Relaxed point defects in Y3ZrO6 (R-3)

Each is one defect in a periodic cell, named by the atoms that it adds and removes. Nearby atoms may have rearranged, and its site needn't be the most stable one. Unless it was free, the lattice is the bulk crystal's, which may come from another functional.

Zr in place of one O atom (O35Y18Zr7, charge -3, atomic moments summing to 0.6 μB), loosely relaxed in r2SCAN:
60
Lattice="4.7381 -8.2066 0 -4.7381 -8.2066 0 0 0 -11.1701" pbc="T T T"
Zr 0.013 -0.036 -11.157
O -1.107 -12.238 -10.483
O -1.037 -8.974 -10.36
O 2.203 -11.239 -10.25
O -3.579 -6.89 -10.039
O 0.599 -1.571 -9.961
Y 0.72 -7.487 -9.908
O 3.159 -7.921 -9.786
Y -1.99 -5.151 -9.8
Y 1.408 -3.694 -9.848
Zr 0.131 -10.702 -9.63
Y -0.64 -14.014 -9.177
O 1.879 -5.671 -8.796
Y 3.416 -10.076 -8.66
Y -2.538 -8.5 -8.71
O 1.137 -9.325 -8.475
O -0.975 -6.79 -8.544
O -0.445 -3.941 -8.46
O 0.882 -12.619 -8.382
O -1.887 -10.655 -8.328
Zr 2.436 -7.578 -7.481
Zr 0.325 -5.627 -7.289
O -2.674 -8.384 -6.53
O 3.121 -9.671 -6.431
Y 1.025 -13.226 -6.276
Y -2.386 -10.618 -6.184
O -1.48 -5.354 -6.041
Zr 4.699 -8.221 -5.827
O 0.739 -7.253 -5.848
O 1.071 -4.28 -5.836
O -0.891 -12.252 -5.565
Y 1.451 -9.209 -5.071
Y -0.87 -3.378 -5.095
O -0.798 -9.567 -4.957
Y -1.424 -7.375 -5.039
O 1.632 -11.521 -4.931
Y 2.563 -5.719 -4.87
O -3.651 -6.666 -4.599
O 0.684 -1.79 -4.587
O 3.131 -7.943 -4.181
Zr -0.195 -11.318 -3.836
O -1.233 -6.94 -2.866
O -0.782 -3.71 -2.894
O 1.055 -9.589 -2.773
O 1.697 -5.749 -2.732
O -1.711 -10.661 -2.475
Y -3.357 -6.309 -2.386
Y 0.799 -2.141 -2.425
O 0.653 -12.41 -2.243
Y 2.367 -7.829 -2.182
Zr -0.096 -5.419 -1.564
Y -1.524 -12.753 -1.531
Y -0.867 -8.901 -1.398
O -3.201 -8.422 -1.432
Y 2.134 -11.131 -1.281
O 3.698 -9.462 -1.321
O -0.66 -14.839 -1.209
O 0.625 -7.321 -0.914
O -2.052 -5.191 -0.862
O 1.143 -3.782 -0.903

O in place of one Y atom (O37Y17Zr6, charge +1), loosely relaxed in r2SCAN:
60
Lattice="4.7381 -8.2066 0 -4.7381 -8.2066 0 0 0 -11.1701" pbc="T T T"
Zr -4.612 -8.014 -10.99
O -2.473 -7.329 -11.036
O -1.144 -12.078 -10.525
O 1.766 -11.219 -10.365
O -0.617 -9.204 -10.259
O 2.956 -8.323 -10.216
O 0.639 -1.56 -9.904
Y -2.564 -5.372 -9.786
Y 0.973 -7.615 -9.738
Y 1.493 -3.656 -9.742
O 0.647 -15.211 -9.288
Zr -0.019 -10.976 -9.238
Y 3.238 -10.083 -8.899
Y -2.437 -8.494 -8.867
O 1.447 -5.665 -8.783
O -0.675 -3.948 -8.756
O -1.11 -6.751 -8.595
O -1.881 -10.696 -8.176
O 1.143 -9.383 -8.193
O 0.911 -12.394 -8.11
Zr -0.056 -5.431 -7.461
O 3.582 -9.638 -6.646
O -2.944 -8.423 -6.571
O -0.794 -14.673 -6.339
Y 0.757 -13.104 -6.105
O 0.945 -4.154 -6.066
Y -2.393 -10.591 -6.024
Y 1.428 -9.045 -6.046
O 0.575 -6.954 -6.037
O -1.702 -5.227 -6.035
Zr 4.683 -8.149 -5.549
O -0.658 -9.384 -5.054
Y -1.508 -7.291 -5.072
Y 2.284 -5.792 -5.062
Y -0.973 -3.265 -5.126
O -1.08 -12.168 -4.992
O 1.553 -11.105 -5.014
O 0.657 -1.751 -4.538
O 2.838 -8.02 -4.398
O -3.618 -6.747 -4.428
Zr -0.056 -10.848 -3.66
O -0.764 -3.813 -3.002
O -1.143 -6.906 -2.886
O 1.816 -5.687 -2.878
O 0.574 -12.404 -2.391
O -1.68 -10.698 -2.37
Y 0.784 -2.213 -2.359
O 0.888 -9.583 -2.306
Y 2.373 -7.88 -2.172
Y -3.272 -6.332 -2.232
Zr -0.047 -5.44 -1.809
O -3.363 -8.493 -1.743
Y -1.485 -12.755 -1.37
O 3.676 -9.524 -1.439
O -0.61 -14.813 -1.252
Y 2.281 -11.192 -1.322
Y -1.141 -8.643 -1.171
O -1.81 -5.034 -0.809
O 1.081 -4.006 -0.766
O 0.639 -7.107 -0.741

O in place of one Y atom (O37Y17Zr6, charge +3), loosely relaxed in r2SCAN:
60
Lattice="4.7381 -8.2066 0 -4.7381 -8.2066 0 0 0 -11.1701" pbc="T T T"
Zr 4.705 -8.217 -11.105
O -1.156 -11.999 -10.612
O 1.792 -11.245 -10.405
O -0.709 -9.163 -10.314
O 2.964 -8.34 -10.169
O -3.514 -7.057 -10.064
Y 0.973 -7.579 -9.769
Y -2.357 -5.226 -9.834
Y 1.508 -3.669 -9.758
O 0.6 -1.564 -9.808
Zr -0.028 -10.908 -9.319
Y 3.202 -10.136 -8.847
Y -2.416 -8.542 -8.826
O 1.488 -5.664 -8.795
O -0.66 -3.99 -8.785
O -1.067 -6.771 -8.712
O 0.665 -12.906 -8.374
O 1.11 -9.252 -8.273
O -1.818 -10.721 -8.2
O 1.241 -11.671 -7.747
Zr -0.026 -5.486 -7.474
O 3.572 -9.721 -6.64
O -2.941 -8.482 -6.625
O -0.749 -14.758 -6.416
Y 0.798 -13.195 -6.094
Y 1.398 -9.121 -6.094
O 0.575 -7.014 -6.077
O -1.682 -5.293 -6.073
O 0.961 -4.208 -6.09
Y -2.382 -10.659 -6.041
Zr 4.675 -8.23 -5.578
O -0.649 -9.469 -5.061
Y -1.488 -7.362 -5.107
Y 2.305 -5.859 -5.133
Y -0.945 -3.327 -5.119
O -1.036 -12.254 -5.042
O 1.603 -11.172 -4.958
O 2.831 -8.069 -4.474
O -3.617 -6.808 -4.465
O 0.692 -1.788 -4.514
Zr -0.019 -10.971 -3.715
O -0.741 -3.836 -2.957
O -1.141 -7.005 -2.926
O 1.805 -5.752 -2.941
O 0.599 -12.495 -2.398
O -1.65 -10.764 -2.408
Y 0.858 -2.229 -2.35
O 0.943 -9.693 -2.325
Y 2.379 -7.938 -2.297
Y -3.313 -6.408 -2.315
Zr -0.013 -5.519 -1.885
O 3.74 -9.561 -1.455
O -0.64 -14.933 -1.361
Y -1.463 -12.828 -1.388
Y 2.323 -11.292 -1.389
O -3.151 -8.506 -1.404
Y -0.936 -8.812 -1.32
O 0.667 -7.197 -0.821
O -1.848 -5.266 -0.836
O 1.069 -4.076 -0.793

O in place of one Y atom (O37Y17Zr6, charge -1), loosely relaxed in r2SCAN:
60
Lattice="4.7381 -8.2066 0 -4.7381 -8.2066 0 0 0 -11.1701" pbc="T T T"
Zr -4.614 -8.009 -10.951
O -2.472 -7.381 -10.985
O -1.163 -12.063 -10.514
O 1.757 -11.23 -10.343
O -0.602 -9.219 -10.251
O 2.97 -8.306 -10.124
O 0.647 -1.556 -9.857
Y 0.961 -7.612 -9.787
Y -2.525 -5.379 -9.825
Y 1.462 -3.654 -9.808
O 0.662 -15.187 -9.249
Zr -0.024 -10.98 -9.215
Y 3.239 -10.1 -8.879
O 1.456 -5.653 -8.895
O -0.695 -3.975 -8.876
Y -2.421 -8.48 -8.839
O -1.061 -6.767 -8.678
O -1.869 -10.677 -8.172
O 1.148 -9.42 -8.181
O 0.877 -12.416 -8.11
Zr -0.032 -5.432 -7.533
O 3.606 -9.63 -6.654
O -2.965 -8.418 -6.577
O -0.832 -14.69 -6.289
O 0.631 -6.985 -6.213
O -1.728 -5.242 -6.213
O 0.967 -4.108 -6.239
Y 0.739 -13.144 -6.11
Y -2.407 -10.553 -6.022
Y 1.475 -9.064 -6.038
Zr 4.688 -8.151 -5.531
O -1.118 -12.147 -4.985
O 1.556 -11.168 -5.02
O -0.619 -9.348 -5.047
Y -1.383 -7.16 -4.992
Y 2.15 -5.759 -4.985
Y -0.909 -3.445 -5.019
O 0.657 -1.791 -4.517
O 2.819 -8.038 -4.367
O -3.579 -6.713 -4.431
Zr -0.05 -10.844 -3.667
O -1.24 -7.041 -2.776
O 1.992 -5.726 -2.781
O -0.91 -3.601 -2.848
O 0.543 -12.402 -2.399
O -1.68 -10.656 -2.373
O 0.914 -9.598 -2.322
Y 0.764 -2.178 -2.318
Y -3.309 -6.329 -2.208
Y 2.397 -7.889 -2.124
Zr -0.051 -5.439 -2.087
O -3.409 -8.478 -1.689
Y -1.483 -12.726 -1.37
Y 2.267 -11.196 -1.307
O 3.675 -9.488 -1.289
O -0.591 -14.781 -1.15
Y -1.138 -8.64 -1.158
O -1.89 -5.072 -0.879
O 0.662 -7.147 -0.799
O 1.086 -3.968 -0.839

O in place of one Y atom (O37Y17Zr6, charge -5), relaxed in r2SCAN:
60
Lattice="4.7381 -8.2066 0 -4.7381 -8.2066 0 0 0 -11.1701" pbc="T T T"
Zr -0.036 -16.342 -11.164
O -1.404 -12.182 -10.314
O 2.32 -11.009 -10.306
O -0.811 -9.032 -10.266
O -3.382 -7.003 -10.28
O 2.957 -8.068 -10.215
O 0.568 -1.603 -10.153
Y -2.279 -5.071 -9.892
Zr 0.144 -11.016 -9.761
Y 0.859 -7.46 -9.814
Y 1.286 -3.731 -9.818
Y -2.577 -8.524 -8.768
Y 3.37 -9.826 -8.733
O 1.478 -5.697 -8.557
O -1.167 -6.732 -8.492
O -0.619 -3.799 -8.435
O 0.978 -12.415 -8.308
O -2.23 -10.656 -8.155
O 1.215 -9.203 -8.239
O -4.65 -8.34 -7.949
Zr -0.068 -5.436 -7.375
O -0.766 -14.55 -6.384
O 3.426 -9.79 -6.442
O -2.677 -8.387 -6.448
Y 0.818 -13.06 -6.289
Y -2.417 -10.596 -6.059
Y 1.385 -9.025 -6.082
Zr -0.006 -16.375 -5.931
O 0.568 -6.925 -5.933
O -1.709 -5.234 -5.943
O 0.92 -4.18 -5.9
O -1.05 -12.156 -5.193
O 1.523 -11.172 -5.2
O -0.623 -9.404 -5.125
Y -1.482 -7.29 -4.981
Y 2.331 -5.766 -5.049
Y -0.982 -3.276 -5.035
O 2.843 -7.952 -4.561
O 0.658 -1.694 -4.587
O -3.618 -6.796 -4.467
Zr -0.024 -10.932 -3.803
O 1.878 -5.677 -2.893
O -0.737 -3.73 -2.931
O -1.107 -6.985 -2.842
O 0.668 -12.478 -2.684
O 1.029 -9.589 -2.677
O -1.678 -10.717 -2.599
Y 2.421 -7.822 -2.382
Y 0.816 -2.167 -2.39
Y -3.256 -6.354 -2.303
Zr 0.048 -5.436 -1.551
O 3.705 -9.43 -1.513
O -3.125 -8.492 -1.492
O -0.591 -14.845 -1.432
Y 2.084 -11.193 -1.283
Y -0.853 -8.906 -1.293
Y -1.192 -12.607 -1.219
O -1.914 -5.139 -0.971
O 0.758 -7.355 -0.909
O 1.237 -3.83 -0.937

O in place of one Y atom (O37Y17Zr6, charge +2, atomic moments summing to 0.9 μB), relaxed in r2SCAN:
60
Lattice="4.7381 -8.2066 0 -4.7381 -8.2066 0 0 0 -11.1701" pbc="T T T"
Zr 4.7 -8.252 -11.113
O -1.153 -11.985 -10.587
O 1.803 -11.222 -10.395
O -0.72 -9.168 -10.321
O 2.967 -8.331 -10.165
O -3.455 -7.104 -10.155
Y 0.958 -7.562 -9.807
Y -2.409 -5.213 -9.801
O 0.594 -1.574 -9.797
Y 1.52 -3.66 -9.742
Zr 0.033 -10.969 -9.201
Y -2.383 -8.558 -8.853
Y 3.172 -10.134 -8.812
O 1.484 -5.661 -8.801
O -0.666 -3.986 -8.764
O -1.085 -6.756 -8.714
O 0.527 -13.007 -8.529
O 1.061 -9.127 -8.31
O -1.825 -10.722 -8.178
O 1.367 -11.348 -7.567
Zr -0.028 -5.499 -7.477
O 3.596 -9.697 -6.629
O -2.928 -8.474 -6.627
O -0.727 -14.742 -6.424
Y 0.797 -13.099 -6.276
Y 1.384 -9.192 -6.138
O 0.575 -7.027 -6.074
O -1.694 -5.295 -6.083
O 0.965 -4.218 -6.091
Y -2.389 -10.654 -6.033
Zr 4.686 -8.201 -5.571
O -1.023 -12.249 -5.078
Y -1.494 -7.358 -5.105
Y 2.32 -5.871 -5.148
Y -0.946 -3.324 -5.135
O -0.653 -9.48 -5.043
O 1.632 -11.169 -4.869
O 2.833 -8.065 -4.48
O 0.695 -1.8 -4.518
O -3.612 -6.86 -4.422
Zr -0.022 -11.004 -3.711
O 1.806 -5.749 -2.951
O -0.734 -3.846 -2.966
O -1.144 -7.004 -2.922
O 0.586 -12.512 -2.363
O -1.656 -10.794 -2.398
Y 0.861 -2.25 -2.362
O 0.934 -9.708 -2.312
Y 2.372 -7.947 -2.316
Y -3.314 -6.424 -2.298
Zr -0.019 -5.525 -1.891
O 3.737 -9.576 -1.467
O -0.653 -14.952 -1.359
Y 2.317 -11.299 -1.379
O -3.159 -8.537 -1.435
Y -1.462 -12.838 -1.345
Y -0.939 -8.843 -1.302
O 0.671 -7.212 -0.855
O -1.841 -5.257 -0.827
O 1.067 -4.09 -0.781

O in place of one Zr atom (O37Y18Zr5, charge +2), loosely relaxed in r2SCAN:
60
Lattice="4.7381 -8.2066 0 -4.7381 -8.2066 0 0 0 -11.1701" pbc="T T T"
O -1.112 -12.436 -10.376
O 1.822 -11.162 -10.387
O -0.737 -9.254 -10.37
O 3.085 -7.975 -9.965
O 0.628 -1.508 -9.868
Y 0.867 -7.679 -9.758
O -3.746 -6.921 -9.815
Y -2.347 -5.139 -9.762
Y 1.462 -3.611 -9.773
Zr -0.012 -10.963 -9.272
Y 3.277 -10.037 -8.897
O -1.009 -6.746 -8.863
O 1.595 -5.708 -8.878
O -0.603 -3.958 -8.881
Y -0.913 -14.25 -8.784
Y -2.395 -8.535 -8.783
O 0.763 -12.633 -8.281
O -1.844 -10.771 -8.266
O 1.068 -9.486 -8.279
Zr 0.012 -5.461 -7.458
O 3.605 -8.712 -7.085
O -0.9 -14.252 -6.705
O 3.495 -10.168 -6.73
O -2.496 -8.478 -6.699
O 0.594 -6.996 -6.234
O -1.602 -5.209 -6.219
O 1.031 -4.219 -6.184
Y 0.846 -13.15 -5.988
Y -2.356 -10.561 -5.968
Y 1.574 -9.06 -6.008
Y -1.504 -7.326 -5.155
Y 2.378 -5.868 -5.132
Y -0.813 -3.346 -5.025
O -1.018 -12.197 -4.874
O 1.657 -11.176 -4.914
O -0.565 -9.405 -4.914
O 2.506 -7.954 -4.39
O -3.39 -6.391 -4.442
O 0.875 -2.076 -4.411
Zr 0.028 -10.916 -3.684
O -1.055 -6.953 -2.869
O 1.837 -5.652 -2.845
O -0.749 -3.805 -2.84
Y -3.26 -6.3 -2.36
O 0.63 -12.424 -2.259
O -1.579 -10.709 -2.257
Y 2.381 -7.888 -2.312
Y 0.929 -2.206 -2.319
O 1.003 -9.666 -2.229
Zr 0.017 -5.485 -1.816
O -0.592 -14.892 -1.351
Y -1.434 -12.8 -1.37
Y 2.355 -11.267 -1.351
Y -0.885 -8.747 -1.355
O 3.77 -9.506 -1.33
O -3.104 -8.406 -1.343
O 1.129 -3.997 -0.752
O 0.705 -7.17 -0.737
O -1.822 -5.245 -0.743
Zr -4.717 -8.182 -0.015

O in place of one Zr atom (O37Y18Zr5, charge +4), loosely relaxed in r2SCAN:
60
Lattice="4.7381 -8.2066 0 -4.7381 -8.2066 0 0 0 -11.1701" pbc="T T T"
O -1.118 -12.406 -10.361
O 1.846 -11.167 -10.373
O -0.723 -9.239 -10.342
O 3.11 -8.005 -9.864
O 0.628 -1.534 -9.913
Y 0.883 -7.669 -9.761
O -3.75 -6.936 -9.838
Y -2.35 -5.164 -9.768
Y 1.454 -3.642 -9.77
Zr 0.011 -10.966 -9.267
Y 3.316 -10.079 -8.925
Y -2.433 -8.571 -8.909
O 1.571 -5.718 -8.861
Y -0.911 -14.233 -8.793
O -1.052 -6.811 -8.79
O -0.627 -3.968 -8.835
O 0.757 -12.639 -8.282
O -1.817 -10.708 -8.234
O 1.203 -9.5 -8.232
Zr -0.037 -5.494 -7.443
O -3.218 -8.672 -6.756
O -0.712 -1.582 -6.758
O -0.955 -14.274 -6.71
O 0.044 -0.293 -6.692
O 0.505 -7.024 -6.183
O -1.639 -5.222 -6.179
O 0.993 -4.272 -6.146
Y 0.816 -13.167 -6.006
Y -2.396 -10.724 -5.968
Y 1.426 -9.038 -5.998
O -0.674 -9.418 -5.058
Y -1.566 -7.299 -5.064
Y 2.345 -5.894 -5.108
O 1.637 -11.108 -5.027
Y -0.817 -3.288 -5.026
O -1.024 -12.226 -4.872
O 2.506 -7.998 -4.462
O -3.449 -6.434 -4.451
O 0.903 -2.102 -4.406
Zr 0.003 -10.903 -3.688
O -1.08 -6.959 -2.91
O -0.771 -3.797 -2.855
O 1.83 -5.669 -2.846
Y 2.378 -7.891 -2.364
Y -3.295 -6.302 -2.356
O 0.618 -12.412 -2.328
O -1.592 -10.691 -2.297
O 0.985 -9.645 -2.293
Y 0.907 -2.189 -2.323
Zr 0.009 -5.476 -1.83
Y -1.443 -12.783 -1.381
Y 2.328 -11.264 -1.365
O -0.621 -14.878 -1.341
O 3.732 -9.492 -1.333
Y -0.891 -8.749 -1.349
O -3.114 -8.399 -1.322
O -1.837 -5.248 -0.762
O 1.121 -4.003 -0.761
O 0.694 -7.173 -0.748
Zr -0.018 -16.377 -0.044

O in place of one Zr atom (O37Y18Zr5, charge -2), loosely relaxed in r2SCAN:
60
Lattice="4.7381 -8.2066 0 -4.7381 -8.2066 0 0 0 -11.1701" pbc="T T T"
O 1.645 -11.193 -10.501
O -1.184 -12.358 -10.358
O -0.754 -9.116 -10.337
Y 1.129 -3.679 -9.986
Y -2.185 -5.106 -9.896
Y 0.816 -7.406 -9.821
O 2.951 -7.781 -9.729
O -3.584 -6.723 -9.592
Zr -0.006 -10.876 -9.269
Y 3.376 -9.894 -9.307
O 0.767 -1.683 -9.12
Y -0.811 -14.22 -8.954
Y -2.466 -8.455 -8.852
O 1.63 -5.494 -8.561
O -0.808 -3.895 -8.582
O -0.957 -6.739 -8.505
O 1.191 -9.428 -8.296
O 0.711 -12.507 -8.164
O -1.544 -10.513 -8.005
Zr -0.042 -5.318 -7.372
O -0.641 -14.634 -6.681
O 3.636 -9.571 -6.602
O -2.868 -8.316 -6.588
Y 1.486 -9.023 -6.174
Y 0.92 -13.069 -6.073
Y -2.343 -10.52 -6.032
O 0.61 -6.91 -6.03
O 0.973 -4.069 -5.953
O -1.604 -5.15 -5.913
Zr 0.007 -16.373 -5.598
O -0.977 -12.179 -5.107
O 1.628 -11.065 -5.097
O -0.59 -9.36 -5.069
Y 2.326 -5.721 -5.09
Y -1.427 -7.255 -5.018
Y -0.866 -3.125 -4.869
O 2.873 -7.843 -4.646
O -3.614 -6.683 -4.484
O 0.802 -1.601 -4.52
Zr 0.019 -10.889 -3.708
O 1.853 -5.715 -2.984
O -1.091 -7.042 -2.863
O -0.648 -3.996 -2.898
O 3.554 -9.683 -2.614
O 0.65 -12.448 -2.523
O -1.615 -10.727 -2.466
O 0.933 -9.655 -2.387
Y 2.479 -7.853 -2.386
Y -3.355 -6.506 -2.218
Y 0.776 -2.118 -2.032
Zr 0.004 -5.522 -1.584
O -0.665 -14.841 -1.539
Y 2.453 -11.234 -1.45
Y -1.351 -12.823 -1.432
Y -0.893 -8.795 -1.372
O -3.017 -8.499 -1.38
O 1.373 -4.066 -0.956
O 0.838 -7.354 -0.872
O -2.035 -5.276 -0.923
O -0.561 -2.572 -0.114

O in place of one Zr atom (O37Y18Zr5, charge -4), loosely relaxed in r2SCAN:
60
Lattice="4.7381 -8.2066 0 -4.7381 -8.2066 0 0 0 -11.1701" pbc="T T T"
O -1.103 -12.483 -10.26
O 1.886 -11.129 -10.26
O -0.78 -9.215 -10.262
O 2.993 -7.976 -10.191
O -3.662 -6.82 -10.19
O 0.658 -1.631 -10.186
Y 0.823 -7.674 -9.807
Y -2.322 -5.084 -9.806
Y 1.498 -3.657 -9.806
Zr -0.001 -10.943 -8.93
O -1.068 -6.712 -8.895
O 1.608 -5.776 -8.893
O -0.541 -3.929 -8.896
Y -0.844 -14.448 -8.678
Y 3.452 -9.921 -8.682
Y -2.615 -8.462 -8.681
O 0.799 -12.842 -8.319
O -2.04 -10.684 -8.321
O 1.241 -9.302 -8.317
O 4.737 -8.207 -8.16
Zr -0.001 -5.47 -7.486
O -1.04 -14.095 -6.602
O 3.247 -10.272 -6.606
O -2.205 -8.466 -6.605
O 0.589 -7.044 -6.338
O -1.658 -5.195 -6.337
O 1.07 -4.173 -6.339
Y 0.765 -12.996 -6.025
Y -2.159 -10.577 -6.022
Y 1.4 -9.253 -6.023
Y -1.4 -7.163 -5.006
Y 2.164 -5.838 -5.006
Y -0.764 -3.412 -5.005
O -1.098 -12.22 -4.638
O 1.66 -11.258 -4.637
O -0.553 -9.351 -4.635
O 2.355 -7.983 -4.392
O -3.353 -6.254 -4.389
O 0.999 -2.172 -4.394
Zr 0.003 -10.943 -3.538
O -1.195 -7.085 -2.74
O 1.998 -5.696 -2.738
O -0.8 -3.629 -2.74
Y 2.342 -7.9 -2.29
Y -3.275 -6.284 -2.287
Y 0.937 -2.228 -2.291
O 0.617 -12.417 -2.081
O -1.584 -10.737 -2.088
O 0.973 -9.671 -2.08
Zr 0.003 -5.472 -2.127
O -0.594 -14.922 -1.435
O 3.747 -9.468 -1.444
O -3.147 -8.438 -1.43
Y -1.423 -12.839 -1.243
Y 2.359 -11.228 -1.243
Y -0.931 -8.761 -1.243
O 0.668 -7.184 -0.802
O -1.815 -5.193 -0.802
O 1.152 -4.036 -0.801
Zr -0.001 -0.002 -0.036

O in place of one Zr atom (O37Y18Zr5, charge -6), loosely relaxed in r2SCAN:
60
Lattice="4.7381 -8.2066 0 -4.7381 -8.2066 0 0 0 -11.1701" pbc="T T T"
O -1.12 -12.501 -10.275
O 1.805 -11.124 -10.268
O -0.827 -9.137 -10.288
O 2.965 -7.869 -10.233
O -3.595 -6.837 -10.202
O 0.622 -1.636 -10.219
Y 0.756 -7.491 -9.855
Y -2.091 -5.062 -9.865
Y 1.294 -3.8 -9.916
Zr -0.023 -10.946 -8.983
Y 3.391 -9.886 -8.763
Y -0.785 -14.404 -8.732
Y -2.64 -8.51 -8.736
O -1.115 -6.712 -8.601
O 1.663 -5.765 -8.592
O -0.538 -3.863 -8.541
O 0.857 -12.831 -8.322
O -2.067 -10.74 -8.331
O 1.191 -9.217 -8.335
O 4.706 -8.207 -8.228
Zr 0.029 -5.471 -7.356
O -0.933 -14.128 -6.618
O 3.235 -10.135 -6.641
O -2.31 -8.552 -6.623
Y 0.836 -12.955 -6.068
Y -2.149 -10.652 -6.053
Y 1.345 -9.219 -6.068
O 0.542 -7.01 -6.046
O -1.571 -5.149 -6.038
O 1.088 -4.254 -6.018
Y -1.541 -7.295 -5.065
Y -0.784 -3.198 -5.059
Y 2.371 -5.913 -5.02
O -1.024 -12.247 -4.687
O 1.676 -11.185 -4.716
O -0.583 -9.388 -4.712
O -3.473 -6.354 -4.512
O 2.475 -8.052 -4.42
O 1.002 -2.043 -4.424
Zr 0.034 -10.937 -3.546
O -1.157 -7.031 -2.855
O 1.895 -5.699 -2.801
O -0.755 -3.763 -2.842
Y -3.288 -6.353 -2.409
Y 2.311 -7.891 -2.315
Y 0.893 -2.244 -2.306
O 0.635 -12.446 -2.201
O -1.55 -10.698 -2.195
O 0.995 -9.701 -2.13
O -0.599 -14.947 -1.505
O 3.741 -9.461 -1.464
O -3.162 -8.445 -1.477
Zr -0.017 -5.389 -1.431
Y -1.365 -12.869 -1.286
Y -0.96 -8.755 -1.32
Y 2.427 -11.294 -1.247
O 0.668 -7.34 -0.86
O -2.069 -5.364 -0.89
O 1.418 -3.879 -0.945
Zr -0.004 -16.39 -0.05

O in place of one Zr atom (O37Y18Zr5, charge +3, atomic moments summing to 0.9 μB), loosely relaxed in r2SCAN:
60
Lattice="4.7381 -8.2066 0 -4.7381 -8.2066 0 0 0 -11.1701" pbc="T T T"
O -1.14 -12.411 -10.359
O 1.787 -11.174 -10.379
O -0.767 -9.257 -10.371
O -3.765 -6.916 -9.884
O 0.596 -1.536 -9.895
O 3.099 -8.006 -9.832
Y 0.866 -7.678 -9.764
Y -2.373 -5.145 -9.774
Y 1.433 -3.628 -9.768
Zr -0.017 -10.957 -9.261
Y -2.433 -8.556 -8.929
O 1.576 -5.722 -8.863
O -0.627 -3.994 -8.87
Y -0.915 -14.236 -8.799
Y 3.27 -10.1 -8.809
O -1.051 -6.781 -8.848
O 0.729 -12.631 -8.257
O 1.064 -9.464 -8.274
O -1.877 -10.7 -8.237
Zr -0.031 -5.499 -7.455
O -3.963 -8.233 -6.99
O -0.916 -14.356 -6.706
O 3.398 -10.031 -6.72
O -2.622 -8.379 -6.682
O 0.557 -7.023 -6.21
O -1.624 -5.247 -6.187
O 1.013 -4.249 -6.201
Y 0.835 -13.2 -5.967
Y -2.356 -10.701 -5.956
Y 1.502 -9.123 -6.008
Y 2.344 -5.909 -5.133
Y -0.863 -3.244 -5.14
O -0.653 -9.427 -4.984
Y -1.43 -7.26 -4.992
O -1.053 -12.232 -4.907
O 1.587 -11.203 -4.921
O 0.893 -2.062 -4.466
O 2.478 -7.988 -4.428
O -3.387 -6.45 -4.42
Zr -0.018 -10.928 -3.68
O 1.798 -5.661 -2.864
O -0.766 -3.798 -2.866
O -1.077 -6.963 -2.841
Y 0.886 -2.2 -2.364
O 0.581 -12.432 -2.28
O -1.625 -10.715 -2.278
O 0.951 -9.668 -2.266
Y 2.33 -7.887 -2.343
Y -3.306 -6.313 -2.322
Zr -0.006 -5.453 -1.814
Y -1.474 -12.803 -1.365
Y 2.32 -11.27 -1.368
O 3.709 -9.498 -1.354
O -0.656 -14.902 -1.338
Y -0.921 -8.757 -1.345
O -3.148 -8.419 -1.326
O -1.853 -5.233 -0.754
O 1.102 -3.998 -0.752
O 0.687 -7.175 -0.739
Zr 4.685 -8.212 -0.024
